Relaxed surfaces of Rb4Na2Li2SrCa7I24 (P1)

Miller indices refer to the conventional cell with roughly a = 9.1 Å, b = 9.1 Å, c = 24.7 Å, alpha = 100.9°, beta = 100.9°, gamma = 60.3°. A slab's termination, or an adsorbate's site, needn't be the most stable one. Unless it was free, the lattice is the bulk crystal's, which may come from another functional.

A (001) slab (7 Ca, 24 I, 2 Li, 2 Na, 4 Rb and 1 Sr atoms), relaxed in r2SCAN+rVV10 with the first 16 atoms held:
40
Lattice="9.0465 0 0 -4.5361 7.8958 0 0 0 37.5223" pbc="T T F"
Rb 1.164 0.694 14.539
Rb 1.12 5.873 14.592
I 5.728 3.327 16.976
I 1.097 3.272 17.077
I -1.161 7.201 17.063
I 3.417 7.255 17.109
Na 3.464 1.998 18.706
Ca -1.174 2.043 18.835
Ca -3.35 5.834 18.826
Na 1.063 5.879 18.96
I 1.105 0.622 20.552
I 5.687 0.675 20.599
I 3.431 4.609 20.596
I -1.205 4.55 20.685
Rb 3.405 1.978 23.063
Rb 3.358 7.208 23.133
I -0.975 2.002 8.518
I 3.328 2.01 8.511
I 1.165 5.804 8.512
I -3.364 5.933 8.578
Li 1.185 0.64 9.695
Sr 5.696 0.667 10.217
Ca -1.127 4.569 10.239
Ca 3.453 4.569 10.247
I 1.162 3.294 12.04
I 5.69 3.342 12.134
I 3.453 7.143 12.099
I -1.161 7.158 12.072
I -1.174 4.608 25.537
I 1.123 0.678 25.585
I 5.625 0.662 25.613
I 3.354 4.57 25.592
Ca 1.062 3.305 27.384
Ca 5.644 3.307 27.392
Ca -1.178 7.202 27.383
Li 3.327 7.256 27.915
I 1.106 5.926 29.044
I 5.572 5.939 29.033
I 7.88 1.95 29.052
I 3.352 1.965 29.054

A (011) slab (14 Ca, 48 I, 4 Li, 4 Na, 8 Rb and 2 Sr atoms), relaxed in r2SCAN+rVV10 with the first 30 atoms held:
80
Lattice="9.0933 0 0 -0.0467 26.233 0 0 0 29.7204" pbc="T T F"
I 3.407 15.951 12.437
I 8.013 2.932 12.602
I 3.353 3.033 12.59
I 7.817 15.99 12.609
Ca 1.191 0.828 13.011
Na 5.632 0.927 13.098
I 7.995 11.734 13.573
I 3.338 24.904 13.554
I 7.948 24.918 13.603
I 3.432 11.724 13.703
Rb 1.134 22.043 13.762
Ca 1.167 9.614 14.077
Ca 5.713 9.644 14.063
I 3.461 7.47 14.575
I 7.968 7.531 14.558
I 5.67 18.798 15.146
I 0.999 18.753 15.201
Sr 3.344 16.551 15.666
Ca 7.89 16.596 15.669
Rb 7.924 4.214 15.994
I 5.72 14.407 16.025
I 1.088 1.324 16.159
I 5.704 1.348 16.215
I 0.977 14.401 16.186
Na 3.407 25.319 16.669
Ca 7.845 25.414 16.75
I 1.259 10.215 17.126
I 5.667 10.2 17.196
I 5.683 23.21 17.173
I 1.024 23.309 17.163
I 5.558 21.681 7.719
I 1.253 21.781 7.876
Sr 7.997 19.756 8.561
I 1.218 17.482 8.675
Ca 3.358 19.745 8.672
I 1.201 4.413 8.753
I 5.674 4.447 8.851
Rb 3.442 7.223 9.032
I 5.596 17.549 8.974
Na 8.005 2.308 9.488
Ca 3.429 2.437 9.634
I 5.78 13.175 9.633
I 5.65 0.324 9.848
I 1.226 13.275 9.927
I 1.247 0.227 9.952
Ca 7.977 11.403 10.578
I 1.065 9.103 10.934
I 5.835 9.065 10.963
Li 0.966 15.821 10.954
Rb 8.024 6.18 11.13
Rb 5.564 23.241 11.099
Li 3.655 13.165 11.309
I 3.445 20.289 11.664
I 7.793 20.379 11.684
Ca 5.662 18.109 12.066
Ca 3.411 8.097 17.658
I 1.254 5.86 18.07
I 5.597 5.897 18.087
Li 5.391 12.97 18.399
Rb 0.968 20.043 18.644
Rb 3.45 2.982 18.668
Li 8.092 10.363 18.732
I 7.936 17.086 18.815
I 3.131 17.136 18.913
Ca 1.013 14.766 19.183
I 7.782 12.874 19.834
I 7.786 26 19.814
I 3.381 25.903 19.925
I 3.239 12.98 20.037
Ca 5.601 23.79 20.13
Na 1.026 23.917 20.278
Rb 5.586 18.988 20.75
I 3.424 8.624 20.752
I 3.355 21.773 20.895
Ca 1.114 6.469 21.048
I 7.991 8.662 20.979
I 7.823 21.813 21.022
Ca 5.748 6.49 21.062
I 7.972 4.541 21.81
I 3.435 4.643 21.983

A (101) slab (14 Ca, 48 I, 4 Li, 4 Na, 8 Rb and 2 Sr atoms), relaxed in r2SCAN+rVV10 with the first 30 atoms held:
80
Lattice="9.0465 0 0 0.0863 26.2703 0 0 0 29.7848" pbc="T T F"
I 3.359 10.339 12.571
I 7.899 10.346 12.646
I 3.417 23.213 12.58
I 8.053 23.319 12.598
Ca 1.273 25.433 13.003
Na 5.685 25.328 13.099
I 3.375 1.328 13.542
I 7.953 1.308 13.61
I 8.008 14.518 13.599
I 3.485 14.541 13.731
Rb 1.164 4.197 13.793
Ca 1.224 16.642 14.1
Ca 5.748 16.628 14.077
I 7.998 18.74 14.568
I 3.504 18.796 14.612
I 1.158 7.547 15.173
I 5.646 7.485 15.253
Ca 7.93 9.644 15.668
Ca 3.403 9.669 15.68
Rb 7.981 22.048 16
I 1.14 11.788 16.057
I 5.67 11.762 16.052
I 1.191 24.938 16.156
I 5.774 24.917 16.223
Na 3.464 0.913 16.669
Ca 7.872 0.813 16.762
I 1.097 2.917 17.176
I 5.728 3.032 17.185
I 1.316 16.044 17.159
I 5.733 16.059 17.207
I 1.126 4.604 7.588
I 5.637 4.57 7.708
Ca 3.332 6.461 8.548
Ca 7.953 6.441 8.551
I 1.264 21.814 8.74
I 5.65 8.604 8.767
I 1.107 8.654 8.758
I 5.721 21.775 8.838
Rb 3.491 18.992 8.999
Na 8.043 23.92 9.476
Ca 3.487 23.792 9.622
I 5.811 13.024 9.689
I 5.703 25.905 9.829
I 1.3 12.97 9.901
I 1.317 26.015 9.94
Ca 8.002 14.823 10.6
Li 1.022 10.433 10.947
Rb 5.613 2.95 11.046
I 1.133 17.134 10.954
I 5.868 17.172 10.969
Rb 8.054 20.064 11.135
Li 3.681 13.081 11.354
I 3.405 5.825 11.527
I 7.893 5.774 11.528
Sr 5.675 8.132 12.017
Ca 3.476 18.159 17.694
I 1.328 20.405 18.093
I 5.661 20.365 18.102
Li 5.47 13.312 18.388
Rb 1.097 6.196 18.609
Rb 3.523 23.29 18.671
I 3.325 9.065 18.769
I 7.989 9.116 18.799
Li 8.112 15.978 18.785
Sr 1.173 11.551 19.224
I 7.831 0.223 19.823
I 3.449 0.326 19.935
I 7.784 13.492 19.897
Ca 5.661 2.444 20.142
I 3.503 13.363 20.216
Na 1.109 2.312 20.291
Rb 5.664 7.228 20.745
I 3.492 17.684 20.796
I 3.424 4.462 20.919
I 7.89 4.422 21.017
I 8.035 17.653 21.052
Ca 1.195 19.848 21.08
Ca 5.803 19.829 21.088
I 8.016 21.804 21.791
I 3.504 21.685 22.008

A (11-2) slab (14 Ca, 48 I, 4 Li, 4 Na, 8 Rb and 2 Sr atoms), relaxed in r2SCAN+rVV10 with the first 32 atoms held:
80
Lattice="9.106 0 0 0.0391 26.1556 0 0 0 30.3618" pbc="T T F"
I 6.765 16.691 12.473
I 2.287 3.712 12.58
I 6.858 3.713 12.576
I 2.457 16.654 12.592
Rb 4.577 6.528 12.71
Ca 4.593 18.864 13.017
I 6.824 20.999 13.455
I 2.332 20.967 13.556
Rb 4.573 23.808 13.688
Li 0.034 16.634 13.816
I 0.06 9.803 14.215
I 4.604 9.822 14.204
Ca 2.356 11.943 14.672
Ca 6.865 11.926 14.68
I 4.589 1.023 15.157
I 4.621 14.042 15.205
I 0.049 14.079 15.169
I 0.031 0.92 15.253
Ca 2.221 3.102 15.645
Ca 6.956 3.109 15.639
I 0.039 5.292 16.031
I 4.589 5.188 16.127
I 4.528 18.22 16.087
I 0.15 18.161 16.16
Ca 2.359 20.399 16.634
Sr 6.88 20.377 16.645
I 0.139 22.594 17.118
I 4.536 22.58 17.087
Li 0.097 15.609 17.53
Rb 4.618 8.549 17.588
I 2.374 11.375 17.75
I 6.873 11.36 17.753
I 0.052 24.223 7.769
I 4.603 24.194 7.763
I 8.935 15.149 8.563
Ca 2.373 26.102 8.609
Ca 6.835 26.095 8.622
I 4.608 15.114 8.689
I 4.568 2.118 8.817
I 0.01 2.079 8.857
I 8.959 19.382 9.287
Sr 2.152 17.118 9.458
Ca 6.849 17.147 9.476
I 4.58 19.336 9.856
Rb 0.028 5.527 10.281
I 2.272 8.277 10.465
I 6.906 8.283 10.488
Li 4.612 13.084 10.618
Rb 0.061 22.555 11.066
Ca 0.042 10.157 11.164
I 2.152 12.543 11.605
I 7.054 12.536 11.627
I 2.282 25.499 11.588
I 6.921 25.488 11.601
Na 4.571 1.649 11.962
Na 0.013 1.526 12.145
Ca 4.632 13.416 18.267
I 2.516 15.677 18.733
I 6.756 15.694 18.698
Rb 4.624 25.806 18.727
I 2.331 2.596 18.768
I 6.862 2.591 18.764
Na 0.051 5.048 19.076
Na 4.608 4.828 19.316
I 2.217 19.793 19.699
I 2.372 6.883 19.891
I 6.847 6.885 19.903
I 7.119 19.786 19.854
Rb 0.065 9.579 20.032
Ca 0.121 22.152 20.175
Rb 0.051 0.58 20.679
Li 4.641 19.122 20.704
I 6.969 24.023 20.846
I 2.337 24.029 20.944
I 4.654 13.001 21.427
I 0.082 12.943 21.658
Ca 2.289 15.115 21.695
Ca 7.004 15.142 21.667
I 4.641 17.035 22.54
I 0.1 17.001 22.635
